Relaxed structures from a DFT study of the fcc Cu(111) / D022 Al3V(112) junction

They can include metastable forms and reference structures, such as a clean host or a free molecule. Learned potentials proposed many of the starting structures, and made any amorphous part.

One of the parted halves (60 Al and 20 V atoms, net moment 12.4 μB), relaxed in r2SCAN with the first 32 atoms held:
80
Lattice="11.0784 0 0 -5.2737 9.4308 0 0 0 33" pbc="T T F"
Al 0.183 1.381 23.674
Al 2.954 1.378 23.674
V 5.722 1.381 23.674
Al 8.49 1.384 23.674
V -1.136 3.739 23.674
Al 1.632 3.742 23.674
Al 4.403 3.739 23.674
Al 7.174 3.736 23.674
Al -2.454 6.097 23.674
Al 0.317 6.094 23.674
V 3.085 6.097 23.674
Al 5.853 6.099 23.674
V -3.773 8.454 23.674
Al -1.005 8.457 23.674
Al 1.766 8.454 23.674
Al 4.538 8.452 23.674
Al 1.712 0.692 25.902
Al 4.483 0.689 25.902
Al 7.254 0.687 25.902
V 10.022 0.689 25.902
Al 0.397 3.044 25.902
V 3.165 3.047 25.902
Al 5.933 3.05 25.902
Al 8.704 3.047 25.902
Al -0.925 5.408 25.902
Al 1.846 5.405 25.902
Al 4.617 5.402 25.902
V 7.385 5.405 25.902
Al -2.24 7.76 25.902
V 0.528 7.762 25.902
Al 3.296 7.765 25.902
Al 6.067 7.762 25.902
Al 5.224 1.101 16.798
Al -1.632 3.458 16.802
Al 2.588 5.817 16.795
Al -4.269 8.173 16.799
Al 2.443 1.125 16.883
Al 8.008 1.078 16.884
Al 1.151 3.437 16.884
Al 6.663 3.482 16.883
Al -0.195 5.84 16.884
Al 5.372 5.794 16.884
Al -1.486 8.153 16.882
Al 4.026 8.198 16.886
V -0.353 1.079 17.075
V 3.867 3.437 17.076
V -2.99 5.793 17.075
V 1.23 8.155 17.075
Al 1.212 0.385 19.179
V 3.966 0.4 19.198
Al 6.732 0.42 19.179
Al 9.468 0.379 19.221
Al 2.61 2.737 19.221
Al 5.432 2.744 19.179
Al -0.125 2.777 19.179
V 8.187 2.757 19.199
Al -1.424 5.101 19.18
V 1.33 5.116 19.198
Al 4.096 5.136 19.18
Al 6.834 5.095 19.223
Al -2.761 7.493 19.179
Al -0.026 7.453 19.221
Al 2.795 7.459 19.18
V 5.551 7.472 19.197
V 1.414 2.07 21.448
Al 4.183 2.082 21.431
Al 6.952 2.069 21.43
Al 9.733 2.062 21.431
Al 0.095 4.427 21.43
Al 2.875 4.42 21.431
V 5.635 4.428 21.447
Al 8.404 4.439 21.432
V -1.223 6.786 21.447
Al 1.546 6.797 21.431
Al 4.316 6.785 21.43
Al 7.096 6.778 21.431
Al -2.542 9.143 21.431
Al 0.238 9.135 21.431
V 2.998 9.143 21.448
Al 5.767 9.155 21.431
